Relaxed structures from a DFT study of the I2 stacking fault on (0001) in a random wurtzite Al0.917B0.083N alloy

They can include metastable forms and reference structures, such as a clean host or a free molecule. Learned potentials proposed many of the starting structures, and made any amorphous part.

The alloy (Al66B6N72), relaxed in r2SCAN:
144
Lattice="9.1938 -5.308 0 0 10.6161 0 -1.5323 -0.8847 14.7955" pbc="T T T"
Al 1.523 7.934 0.24
Al 4.648 -2.6 0.278
Al 7.653 -2.584 0.33
Al 0.006 -0.009 0.297
Al 3.12 0.011 0.291
B 6.121 0 0.272
Al 9.123 -0.007 0.285
Al 4.61 2.606 0.311
Al 7.661 2.575 0.257
Al 1.485 2.683 0.339
Al 3.071 5.306 0.285
Al 6.152 5.313 0.265
N 6.118 -0.002 1.927
N 6.169 5.339 2.149
N 1.513 7.907 2.139
N 4.642 -2.628 2.164
N 0.002 -0.009 2.185
N 3.058 0.017 2.185
N 7.671 2.594 2.161
N 4.575 2.652 2.204
N -0.022 5.127 2.231
N 3.076 5.308 2.163
N 7.817 -2.54 2.253
N 1.365 2.754 2.254
Al 4.615 6.206 2.747
Al 7.696 -4.371 2.79
Al 3.058 -1.786 2.757
Al 6.171 -1.692 2.756
Al 7.613 0.797 2.751
Al 1.509 0.92 2.788
Al 4.646 0.852 2.754
B -0.006 3.538 2.786
Al 3.022 3.555 2.797
Al 6.14 3.553 2.766
Al 1.512 6.126 2.775
Al -0.003 8.819 2.766
N 0.005 3.536 4.426
N 3.06 -1.793 4.634
N 6.13 3.577 4.646
N 4.61 6.229 4.602
N -0.025 8.814 4.642
N 7.64 -4.386 4.669
N 6.113 -1.56 4.672
N 4.777 0.774 4.672
N 7.468 0.772 4.673
N 1.566 0.873 4.663
N 3.094 3.544 4.674
N 1.522 6.174 4.655
Al 4.616 -2.637 5.232
Al 7.655 -2.572 5.177
Al -0.011 -0.005 5.233
Al 3.126 -0.031 5.228
B 6.114 -0.023 5.238
Al 4.639 2.611 5.22
Al 7.613 2.612 5.22
Al 1.522 2.674 5.187
Al -0.049 5.275 5.159
Al 1.525 7.952 5.244
Al 3.113 5.344 5.277
Al 6.091 5.35 5.281
N 6.111 -0.048 6.886
N 0.028 5.301 7.044
N 4.606 -2.85 7.12
N 7.667 -2.619 7.071
N 3.084 -0.057 7.11
N -0.035 0.006 7.108
N 4.603 2.642 7.091
N 1.541 2.689 7.084
N 7.63 2.675 7.093
N 1.535 7.971 7.123
N 3.245 5.433 7.192
N 5.949 5.428 7.197
Al 4.626 0.86 7.642
Al 7.635 0.858 7.592
Al 7.613 -4.386 7.684
Al 3.12 -1.852 7.724
Al 6.085 -1.812 7.667
Al 1.542 0.881 7.67
Al -0.003 3.553 7.703
Al 3.107 3.585 7.681
Al 6.092 3.584 7.706
Al 1.564 6.198 7.692
B 4.603 6.275 7.731
Al -0.013 8.842 7.703
N 4.6 6.395 9.435
N 7.62 0.841 9.468
N 4.629 0.875 9.53
N 7.668 -4.41 9.554
N 3.244 -1.872 9.615
N 5.956 -1.839 9.589
N 1.559 0.863 9.555
N -0.045 3.545 9.581
N 3.077 3.563 9.557
N 6.134 3.553 9.58
N 1.501 6.184 9.57
N 0.02 8.821 9.586
B 4.604 -2.635 10.105
Al 0 -0.007 10.148
Al 3.118 -0.035 10.134
Al 1.525 2.663 10.143
Al 3.095 5.372 10.091
Al 6.099 5.364 10.095
Al 7.589 -2.657 10.165
Al 6.129 -0.02 10.177
Al 4.599 2.643 10.151
Al 7.658 2.59 10.158
Al -0.056 5.329 10.172
Al 1.595 7.95 10.164
N 4.628 -2.649 11.777
N 7.627 -2.652 12.043
N -0.015 -0.029 12.026
N 3.095 0.019 12.009
N 4.59 2.621 12.032
N 1.493 2.686 12.02
N 3.054 5.322 11.983
N 6.127 5.27 11.984
N 1.572 7.977 12.038
N 6.304 0.096 12.071
N 7.673 2.434 12.07
N -0.175 5.417 12.077
Al 4.609 6.213 12.548
Al 7.643 -4.434 12.612
Al 3.133 -1.756 12.573
Al 6.106 -1.723 12.592
Al 1.523 0.893 12.613
Al 4.649 0.855 12.65
B 7.665 0.872 12.623
Al 3.062 3.541 12.592
Al 6.152 3.472 12.59
Al -0.057 3.588 12.616
Al 1.5 6.203 12.597
Al -0.005 8.792 12.607
N 7.661 0.861 14.307
N 4.626 -4.398 14.456
N 7.63 -4.407 14.501
N 3.243 -1.669 14.503
N 5.938 -1.672 14.514
N 4.589 0.689 14.549
N 1.502 0.905 14.513
N 3.082 3.511 14.483
N 6.138 3.492 14.479
N -0.038 3.558 14.497
N 1.572 6.209 14.479
N 0.033 8.844 14.491

The alloy (Al66B6N72), relaxed in r2SCAN:
144
Lattice="9.1938 -5.308 0 0 10.6161 0 0 1.7694 14.7959" pbc="T T T"
B 7.653 2.661 0.23
Al 7.678 -2.658 0.27
Al 3.088 -0.023 0.274
Al 6.181 0.056 0.284
Al 9.175 0.079 0.279
Al 1.538 2.64 0.294
Al 4.648 2.678 0.307
Al 9.175 5.228 0.313
Al 3.012 5.332 0.344
Al 6.14 5.27 0.293
Al 1.451 7.914 0.297
Al 4.603 7.959 0.262
N 7.679 2.647 1.901
N 4.609 7.962 2.146
N 7.696 -2.626 2.152
N 3.069 -0.045 2.166
N 6.175 0.029 2.168
N 1.538 2.643 2.184
N 4.596 2.678 2.195
N 6.112 5.311 2.189
N 0.154 5.425 2.223
N 1.51 7.759 2.236
N -0.001 10.563 2.203
N 2.898 5.405 2.256
Al 6.144 -1.754 2.744
Al 7.713 0.961 2.745
Al 6.196 3.508 2.739
Al 1.535 0.859 2.775
Al 4.603 0.877 2.775
Al 9.154 3.448 2.756
Al 0.034 3.596 2.776
Al 3.043 3.574 2.792
B 1.525 6.193 2.782
Al 4.555 6.209 2.789
Al 7.667 6.213 2.781
Al 3.047 8.778 2.77
N 1.534 6.185 4.426
N 6.14 -1.73 4.599
N 1.512 0.855 4.649
N 4.599 0.865 4.647
N 9.173 -1.729 4.661
N 7.649 1.095 4.666
N 6.317 3.431 4.663
N 9.003 3.424 4.675
N 3.1 3.528 4.666
N 4.626 6.2 4.667
N 7.659 6.235 4.656
N 3.054 8.826 4.652
Al 3.061 -0.01 5.245
Al 6.153 0.019 5.235
Al 9.188 0.082 5.18
Al 4.663 2.628 5.23
B 7.651 2.632 5.235
Al 1.522 2.653 5.233
Al 3.055 5.328 5.185
Al 6.17 5.266 5.219
Al 9.146 5.267 5.216
Al 1.484 7.926 5.159
Al 7.622 -2.607 5.279
Al 4.645 7.999 5.276
N 7.643 2.605 6.886
N 1.559 7.955 7.042
N 6.14 -0.195 7.124
N 3.068 0.008 7.125
N 4.618 2.599 7.113
N 1.498 2.663 7.108
N 0.005 5.342 7.075
N 3.072 5.344 7.082
N 6.131 5.297 7.089
N 9.16 5.328 7.089
N 7.479 -2.53 7.193
N 4.776 8.09 7.19
Al 6.159 3.517 7.643
Al 9.168 3.513 7.591
B 6.136 -1.688 7.729
Al 9.145 -1.735 7.685
Al 4.652 0.804 7.728
Al 7.618 0.843 7.669
Al 1.516 0.88 7.697
Al 3.077 3.536 7.673
Al 1.531 6.21 7.704
Al 4.636 6.242 7.677
Al 7.622 6.24 7.698
Al 3.092 8.851 7.693
N 6.131 -1.568 9.442
N 6.163 3.539 9.53
N 9.149 3.498 9.468
N 4.601 6.225 9.549
N 4.775 0.782 9.623
N 7.491 0.814 9.594
N 1.543 0.857 9.578
N 0.008 3.541 9.554
N 3.098 3.516 9.562
N 1.489 6.204 9.582
N 7.662 6.211 9.569
N 3.02 8.834 9.569
Al 7.631 -2.605 10.103
B 6.14 0.011 10.108
Al 1.538 2.639 10.148
Al 4.663 2.622 10.143
Al 3.058 5.32 10.145
Al 6.124 5.314 10.142
Al 4.615 8.03 10.093
Al 3.113 -0.016 10.153
Al 9.132 -0.012 10.151
Al 7.658 2.637 10.175
Al 9.18 5.25 10.154
Al 1.463 7.986 10.19
N 6.17 -0.006 11.779
N 7.663 -2.71 12.001
N 3.081 0.005 12.018
N 9.186 -0.027 12.017
N 1.54 2.607 12.027
N 4.672 2.676 12.027
N 3.027 5.337 12.022
N 6.102 5.32 12.014
N 4.561 7.989 11.984
N 7.827 2.754 12.07
N 9.182 5.095 12.067
N 1.321 8.075 12.112
Al 6.133 -1.766 12.541
Al 4.648 0.876 12.535
Al 1.516 0.813 12.618
Al 7.683 0.911 12.558
Al 0 3.502 12.603
Al 3.086 3.537 12.599
Al 6.217 3.579 12.646
B 9.134 3.565 12.642
Al 7.67 6.108 12.626
Al 1.475 6.234 12.622
Al 4.572 6.219 12.609
Al 2.998 8.858 12.611
N 6.147 -1.787 14.441
N 4.658 0.898 14.441
N 9.027 3.629 14.365
N 7.67 0.888 14.46
N 0.002 3.479 14.492
N 3.108 3.537 14.49
N 6.297 3.654 14.542
N 7.652 6 14.535
N 1.498 6.204 14.503
N 4.562 6.221 14.513
N 3.03 8.854 14.491
N 1.537 11.463 14.512

The alloy (Al66B6N72), relaxed in r2SCAN:
144
Lattice="9.1938 -5.308 0 0 10.6161 0 1.5323 -0.8847 14.7967" pbc="T T T"
B 9.184 0.005 0.216
Al 9.218 -5.317 0.289
Al 7.717 -2.594 0.281
Al 3.08 -0.016 0.273
Al 6.182 0.018 0.3
Al 7.694 2.601 0.265
Al 1.53 2.715 0.342
Al 4.557 2.688 0.338
Al 3.003 5.278 0.349
Al 6.143 5.323 0.261
Al 1.49 7.871 0.26
Al 4.611 7.95 0.272
N 9.178 0.029 1.894
N 6.143 5.323 2.146
N 9.231 -5.278 2.167
N 7.705 -2.616 2.167
N 3.069 -0.009 2.169
N 6.118 0.024 2.189
N 7.647 2.656 2.172
N 1.515 7.906 2.167
N 4.593 7.924 2.163
N 1.69 2.771 2.262
N 4.431 2.759 2.254
N 3.046 5.119 2.268
Al 7.68 -4.4 2.747
Al 9.237 -1.673 2.742
Al 7.707 0.865 2.743
Al 6.128 -1.772 2.773
Al 1.568 0.936 2.789
Al 4.57 0.923 2.786
B 3.062 3.543 2.802
Al 6.094 3.562 2.778
Al 9.194 3.556 2.776
Al 1.478 6.113 2.752
Al 4.585 6.135 2.783
Al 3.052 8.82 2.758
N 3.072 3.533 4.435
N 7.674 -4.381 4.602
N 6.128 -1.786 4.646
N 3.037 8.814 4.637
N 9.179 -1.552 4.663
N 7.841 0.78 4.666
N 1.513 0.921 4.669
N 4.63 0.873 4.662
N 6.163 3.547 4.66
N 9.19 3.578 4.653
N 1.336 6.082 4.672
N 4.592 6.176 4.661
Al 7.684 -2.632 5.233
Al 3.056 -0.006 5.233
Al 6.191 -0.025 5.232
B 9.179 -0.019 5.235
Al 7.702 2.613 5.224
Al 1.526 2.737 5.173
Al 4.592 2.674 5.183
Al 3.016 5.276 5.155
Al 1.481 7.921 5.219
Al 4.59 7.956 5.244
Al 9.155 -5.264 5.279
Al 6.181 5.345 5.277
N 9.173 -0.048 6.885
N 3.09 5.301 7.04
N 7.672 -2.849 7.121
N 4.599 -2.645 7.125
N 6.148 -0.055 7.116
N 3.032 0.004 7.108
N 7.665 2.643 7.095
N 1.536 2.688 7.067
N 4.608 2.688 7.079
N 1.498 7.981 7.091
N 9.012 -5.188 7.195
N 6.311 5.432 7.191
Al 7.69 0.861 7.646
Al 1.505 6.165 7.592
B 7.669 -4.342 7.729
Al 6.184 -1.852 7.727
Al 9.151 -1.812 7.665
Al 1.485 0.919 7.678
Al 4.606 0.883 7.675
Al 3.064 3.553 7.694
Al 6.168 3.586 7.684
Al 9.157 3.584 7.706
Al 4.626 6.196 7.686
Al 3.048 8.839 7.704
N 7.667 -4.221 9.44
N 1.544 0.889 9.545
N 7.692 0.878 9.535
N 1.487 6.143 9.469
N 6.308 -1.876 9.622
N 9.023 -1.841 9.588
N 4.623 0.864 9.563
N 3.022 3.542 9.569
N 6.132 3.565 9.558
N 9.2 3.551 9.581
N 4.56 6.174 9.561
N 3.076 8.811 9.587
Al 9.169 -5.253 10.095
B 7.68 -2.634 10.107
Al 3.065 -0.018 10.148
Al 6.183 -0.037 10.136
Al 1.47 2.642 10.147
Al 7.657 2.653 10.144
Al 6.156 5.375 10.091
Al 4.649 -2.68 10.155
Al 9.189 -0.023 10.178
Al 4.581 2.666 10.156
Al 3.005 5.32 10.169
Al 1.522 7.886 10.172
N 7.712 -2.641 11.792
N 3.06 -0.054 12.025
N 6.166 0.013 12.013
N 1.524 2.634 12.011
N 4.541 2.693 12.044
N 7.641 2.656 12.018
N 6.113 5.334 11.982
N 9.204 5.274 11.985
N 4.617 7.947 12.021
N 9.355 0.094 12.075
N 2.875 5.401 12.076
N 1.528 7.717 12.096
Al 7.679 -4.399 12.536
Al 6.175 -1.783 12.538
Al 9.237 -1.726 12.586
Al 1.538 0.866 12.609
Al 4.592 0.885 12.607
Al 7.703 0.903 12.633
Al 9.213 3.479 12.593
Al 2.98 3.594 12.65
Al 6.109 3.561 12.601
B 1.522 6.126 12.639
Al 4.547 6.183 12.612
Al 3.051 8.763 12.609
N 7.708 -4.377 14.437
N 6.188 -1.776 14.448
N 1.519 6.006 14.362
N 9.345 -1.667 14.506
N 1.564 0.889 14.505
N 4.576 0.903 14.496
N 7.634 0.908 14.522
N 9.217 3.514 14.479
N 2.883 3.638 14.549
N 6.096 3.563 14.492
N 4.6 6.155 14.505
N 3.071 8.788 14.492

The alloy (Al66B6N72), relaxed in r2SCAN:
144
Lattice="9.1938 -5.308 0 0 10.6161 0 0 -1.7694 14.8016" pbc="T T T"
B 7.674 0.878 0.221
Al 9.155 3.492 0.216
Al 1.447 6.192 0.232
Al 4.579 6.197 0.242
Al 7.652 -4.405 0.265
Al 3.068 -1.759 0.258
Al 6.167 -1.725 0.273
Al 1.538 0.921 0.304
Al 4.678 0.858 0.276
Al 3.037 3.51 0.311
Al 6.151 3.494 0.266
Al 0.014 3.564 0.311
N 7.713 0.873 1.921
N 6.173 -1.781 2.148
N 3.067 -1.733 2.15
N 6.094 3.528 2.142
N 1.5 6.195 2.145
N 4.561 6.175 2.13
N 0.006 8.876 2.117
N 7.653 -4.399 2.16
N 4.643 0.872 2.178
N 1.542 1.076 2.221
N 0.171 3.438 2.219
N 2.898 3.433 2.224
Al 4.605 -2.656 2.746
Al 6.213 -0.007 2.73
Al 9.183 -0.048 2.736
Al 7.665 2.646 2.688
Al 6.115 5.31 2.732
Al 1.528 7.972 2.74
Al 7.718 -2.632 2.8
Al 0.012 0.052 2.756
Al 3.068 0.051 2.769
B 1.538 2.648 2.757
Al 4.554 2.647 2.776
Al 3.018 5.268 2.752
N 1.536 2.648 4.425
N 4.605 -2.668 4.633
N 7.657 2.671 4.596
N 3.05 5.299 4.645
N 6.134 5.341 4.596
N 1.511 7.944 4.63
N 9.173 -5.278 4.654
N 7.654 -2.468 4.708
N 6.315 -0.091 4.666
N 9.013 -0.093 4.669
N 3.102 -0.006 4.656
N 4.623 2.661 4.665
Al 1.526 -0.883 5.238
Al 4.666 -0.906 5.235
B 7.654 -0.902 5.23
Al 6.171 1.733 5.229
Al 9.148 1.739 5.219
Al 0.005 1.839 5.203
Al 3.055 1.791 5.201
Al 1.484 4.391 5.169
Al 3.06 7.078 5.245
Al 6.148 -3.53 5.252
Al 4.636 4.461 5.279
Al 7.62 4.452 5.263
N 7.647 -0.927 6.887
N 6.134 -3.739 7.132
N 1.501 -0.876 7.112
N 4.62 -0.94 7.116
N 0.011 1.798 7.088
N 3.076 1.804 7.095
N 6.136 1.764 7.097
N 9.159 1.799 7.091
N 1.561 4.416 7.05
N 3.066 7.089 7.128
N 4.773 4.55 7.196
N 7.48 4.539 7.189
Al 6.161 -0.02 7.643
Al 9.169 -0.02 7.592
Al 9.144 -5.279 7.687
Al 4.651 -2.735 7.733
Al 7.618 -2.697 7.661
Al 3.079 -0.005 7.679
Al 1.533 2.67 7.713
Al 4.64 2.705 7.688
Al 7.624 2.702 7.715
Al 3.093 5.315 7.698
B 6.129 5.387 7.733
Al 1.516 7.96 7.706
N 6.128 5.508 9.445
N 6.162 -0.005 9.531
N 9.153 -0.038 9.47
N 4.773 -2.759 9.628
N 7.488 -2.727 9.585
N 0.007 0.007 9.556
N 3.097 -0.028 9.565
N 1.49 2.661 9.588
N 4.606 2.681 9.563
N 7.663 2.67 9.589
N 3.025 5.294 9.576
N 1.54 7.934 9.589
B 6.142 -3.519 10.11
Al 4.661 -0.921 10.147
Al 3.059 1.774 10.148
Al 4.618 4.488 10.104
Al 7.628 4.482 10.101
Al 9.124 -3.545 10.157
Al 1.533 -0.896 10.154
Al 7.661 -0.909 10.163
Al 9.182 1.705 10.179
Al 6.127 1.763 10.156
Al 1.466 4.442 10.189
Al 3.112 7.061 10.16
N 6.173 -3.527 11.793
N 9.174 -3.545 12.027
N 1.527 -0.919 12.032
N 4.664 -0.874 12.028
N 7.837 -0.796 12.043
N 6.114 1.749 12.036
N 3.032 1.784 12.022
N 4.564 4.439 12.001
N 7.656 4.398 11.987
N 3.071 7.081 12.024
N 9.179 1.548 12.104
N 1.328 4.519 12.103
Al 4.638 -2.671 12.548
Al 6.128 5.334 12.547
Al 9.185 -5.317 12.606
Al 7.687 -2.596 12.602
Al 3.085 -0.012 12.61
B 9.128 -0.044 12.649
Al 7.664 2.611 12.601
Al 1.484 2.683 12.619
Al 4.581 2.654 12.61
Al 2.993 5.316 12.609
Al 1.51 7.906 12.625
Al 6.23 -0.012 12.65
N 6.13 -5.262 14.436
N 4.625 -2.671 14.441
N 9.022 -0.095 14.357
N 9.185 -5.28 14.481
N 7.678 -2.472 14.527
N 6.323 -0.111 14.54
N 3.118 -0.023 14.49
N 1.535 2.648 14.485
N 4.592 2.62 14.498
N 7.646 2.669 14.473
N 3.015 5.307 14.48
N 1.512 7.968 14.504

The alloy (Al66B6N72), relaxed in r2SCAN:
144
Lattice="9.1938 -5.308 0 0 10.6161 0 1.5323 0.8847 14.802" pbc="T T T"
B 7.675 0.88 0.217
Al 9.17 3.466 0.217
Al 6.134 -1.723 0.265
Al 9.161 -1.709 0.271
Al 1.532 0.9 0.26
Al 4.659 0.88 0.256
Al 6.182 3.493 0.293
Al 3.074 3.578 0.313
Al 1.494 6.171 0.266
Al 4.562 6.178 0.294
Al 7.642 6.196 0.252
Al 3.06 8.844 0.274
N 7.722 0.879 1.911
N 6.101 -1.791 2.137
N 4.599 0.915 2.144
N 9.23 3.505 2.12
N 7.624 6.183 2.138
N 9.181 -1.743 2.162
N 1.54 0.933 2.151
N 6.164 3.518 2.188
N 3.072 3.734 2.227
N 1.697 6.097 2.195
N 4.436 6.091 2.212
N 3.054 8.842 2.177
Al 7.652 -2.655 2.739
Al 6.165 0.011 2.682
Al 9.233 0.039 2.734
Al 7.717 2.602 2.728
B 3.068 5.305 2.744
Al 9.193 5.309 2.733
Al 3.065 0.011 2.753
Al 1.539 2.721 2.772
Al 4.59 2.698 2.772
Al 6.085 5.296 2.774
Al 1.54 7.899 2.787
Al 4.567 7.915 2.769
N 3.067 5.31 4.418
N 7.668 -2.624 4.599
N 3.044 -0.018 4.64
N 6.151 -0.006 4.587
N 9.188 5.334 4.63
N 9.172 0.196 4.664
N 7.831 2.537 4.664
N 4.625 2.644 4.658
N 1.507 2.693 4.665
N 6.155 5.309 4.664
N 1.364 7.86 4.704
N 4.593 7.948 4.657
Al 4.605 -0.88 5.231
Al 7.681 -0.872 5.236
Al 6.188 1.741 5.234
B 9.18 1.743 5.226
Al 3.051 1.773 5.245
Al 4.583 4.443 5.198
Al 7.701 4.374 5.226
Al 1.527 4.507 5.188
Al 3.027 7.043 5.185
Al 1.488 9.7 5.233
Al 9.152 -3.504 5.279
Al 6.176 7.108 5.284
N 9.174 1.718 6.884
N 7.666 -1.082 7.123
N 4.605 -0.871 7.118
N 6.146 1.71 7.115
N 3.03 1.78 7.118
N 7.668 4.411 7.096
N 1.539 4.458 7.08
N 4.607 4.457 7.092
N 3.099 7.068 7.06
N 1.5 9.76 7.101
N 9.011 -3.419 7.199
N 6.31 7.201 7.198
Al 7.69 2.627 7.641
Al 1.507 7.937 7.587
B 7.663 -2.575 7.732
Al 6.185 -0.081 7.735
Al 3.052 -0.002 7.706
Al 9.147 -0.044 7.665
Al 4.609 2.649 7.682
Al 1.482 2.689 7.69
Al 3.064 5.322 7.713
Al 6.172 5.355 7.687
Al 9.156 5.355 7.714
Al 4.631 7.97 7.694
N 7.66 -2.451 9.444
N 7.692 2.647 9.529
N 1.492 7.921 9.466
N 6.306 -0.103 9.628
N 9.019 -0.074 9.588
N 3.075 -0.026 9.589
N 4.629 2.628 9.569
N 1.539 2.663 9.56
N 3.022 5.313 9.589
N 6.14 5.335 9.56
N 9.196 5.326 9.589
N 4.558 7.949 9.57
Al 9.159 -3.479 10.104
B 7.671 -0.868 10.111
Al 4.594 4.431 10.15
Al 6.151 7.142 10.1
Al 4.646 -0.903 10.158
Al 6.192 1.735 10.152
Al 9.194 1.747 10.161
Al 3.066 1.76 10.158
Al 1.462 4.418 10.16
Al 7.661 4.416 10.152
Al 3 7.097 10.183
Al 1.522 9.664 10.173
N 7.697 -0.875 11.796
N 9.183 -3.564 11.994
N 4.605 -0.886 12.018
N 3.06 1.738 12.04
N 6.193 1.787 12.036
N 9.373 1.862 12.041
N 1.51 4.421 12.03
N 7.653 4.403 12.028
N 4.57 4.451 12.023
N 6.096 7.094 11.993
N 2.865 7.174 12.099
N 1.522 9.504 12.097
Al 6.161 -0.013 12.549
Al 7.65 -2.631 12.558
Al 3.045 -0.065 12.614
Al 9.206 0.062 12.588
Al 1.518 2.648 12.607
Al 4.614 2.66 12.617
Al 3.017 5.341 12.619
Al 6.13 5.314 12.607
Al 9.204 5.259 12.599
B 1.481 7.909 12.643
Al 4.531 7.968 12.61
Al 7.767 2.648 12.652
N 6.13 -0.005 14.442
N 10.573 2.536 14.375
N 7.64 -2.618 14.457
N 3.047 -0.015 14.485
N 9.171 0.191 14.5
N 7.857 2.552 14.542
N 1.51 2.69 14.484
N 4.637 2.675 14.503
N 3.064 5.298 14.484
N 6.168 5.284 14.49
N 9.2 5.308 14.471
N 4.561 7.954 14.48

The alloy (Al66B6N72), relaxed in r2SCAN:
144
Lattice="9.1938 -5.308 0 0 10.6161 0 -1.5323 0.8847 14.8015" pbc="T T T"
B 7.712 0.858 0.209
Al 9.15 3.468 0.23
Al 4.59 6.198 0.245
Al 7.656 -4.394 0.262
Al 6.154 -1.705 0.279
Al 1.534 0.89 0.261
Al 4.672 0.858 0.264
Al 3.089 3.527 0.287
Al 6.18 3.5 0.287
Al -0.02 3.63 0.303
Al 1.426 6.166 0.256
Al 3.053 8.837 0.252
N 7.843 0.797 2.005
N 4.632 0.872 2.145
N 4.568 6.198 2.132
N -0.021 8.819 2.142
N 3.035 8.829 2.137
N 7.662 -4.375 2.153
N 6.137 -1.736 2.162
N 1.521 0.913 2.151
N 3.097 3.527 2.188
N 6.155 3.528 2.166
N 0.004 3.738 2.208
N 1.356 6.094 2.178
Al 4.594 -2.64 2.733
Al 3.068 -0.001 2.747
Al 6.214 0.048 2.734
Al 7.667 2.567 2.738
B 0.005 5.313 2.668
Al -0.011 10.607 2.738
Al 7.679 -2.588 2.777
Al 4.643 2.627 2.799
Al 1.522 2.701 2.765
Al 3.017 5.31 2.754
Al 6.123 5.326 2.756
Al 1.496 7.913 2.753
N -0.013 5.32 4.383
N 4.608 -2.614 4.596
N 3.067 -0.012 4.635
N 6.118 5.343 4.646
N 1.525 7.948 4.645
N -0.027 10.586 4.63
N 7.642 -2.617 4.667
N 6.133 0.199 4.67
N 7.491 2.54 4.677
N 1.557 2.647 4.654
N 4.76 2.555 4.71
N 3.085 5.319 4.65
Al 4.623 -0.863 5.238
Al 7.666 -0.802 5.19
B 6.124 1.744 5.232
Al -0.012 1.764 5.241
Al 4.627 4.39 5.242
Al 7.61 4.382 5.223
Al 1.509 4.452 5.179
Al -0.042 7.043 5.17
Al 1.526 9.727 5.245
Al 6.088 -3.495 5.284
Al 3.116 1.744 5.252
Al 3.111 7.117 5.276
N 6.115 1.719 6.889
N 4.605 -1.08 7.126
N 1.532 -0.876 7.128
N 7.672 -0.852 7.081
N 3.077 1.711 7.128
N -0.035 1.774 7.115
N 4.597 4.419 7.107
N 7.626 4.446 7.096
N 1.54 4.459 7.082
N 0.034 7.067 7.05
N 5.947 -3.416 7.202
N 3.244 7.204 7.194
Al 4.625 2.63 7.638
Al 7.639 2.627 7.59
B 4.601 -2.573 7.733
Al 7.614 -2.62 7.689
Al 3.117 -0.083 7.734
Al 6.087 -0.044 7.665
Al 1.54 2.651 7.682
Al 0.001 5.323 7.71
Al 3.102 5.36 7.69
Al 6.09 5.357 7.714
Al 1.563 7.966 7.697
Al -0.018 10.61 7.709
N 4.596 -2.452 9.446
N 4.629 2.647 9.527
N 7.623 2.612 9.467
N 7.67 -2.646 9.558
N 3.24 -0.106 9.629
N 5.956 -0.074 9.587
N 1.563 2.627 9.571
N -0.04 5.312 9.586
N 3.074 5.335 9.565
N 6.132 5.326 9.59
N 1.493 7.945 9.574
N 0.009 10.587 9.593
Al 6.098 -3.479 10.103
B 4.608 -0.867 10.111
Al 3.131 1.733 10.148
Al 3.087 7.143 10.105
Al 1.58 -0.906 10.16
Al 7.594 -0.891 10.158
Al 6.128 1.746 10.158
Al -0.001 1.758 10.159
Al 1.528 4.429 10.151
Al 4.598 4.414 10.153
Al 7.648 4.355 10.174
Al -0.065 7.093 10.186
N 4.638 -0.874 11.789
N 7.643 -0.888 12.027
N -0.008 1.733 12.041
N 3.138 1.781 12.034
N 6.305 1.859 12.037
N 1.507 4.442 12.024
N 4.592 4.398 12.034
N 3.034 7.096 12.003
N 6.127 7.055 11.994
N 1.538 9.725 12.025
N 7.645 4.193 12.095
N -0.205 7.168 12.1
Al 3.101 -0.02 12.546
Al 7.653 -2.653 12.618
Al 4.596 -2.624 12.551
Al 6.148 0.06 12.583
Al 1.555 2.644 12.606
B 7.598 2.603 12.638
Al -0.043 5.335 12.622
Al 3.065 5.31 12.602
Al 6.139 5.264 12.602
Al 1.456 7.96 12.617
Al -0.028 10.546 12.614
Al 4.707 2.642 12.664
N 4.6 -2.592 14.442
N 3.075 -0.021 14.437
N 7.491 2.542 14.354
N 7.654 -2.593 14.503
N 6.125 0.198 14.497
N 1.584 2.636 14.483
N 0.016 5.29 14.488
N 3.102 5.283 14.481
N 6.132 5.329 14.476
N 1.47 7.934 14.496
N -0.033 10.592 14.485
N 4.812 2.541 14.572
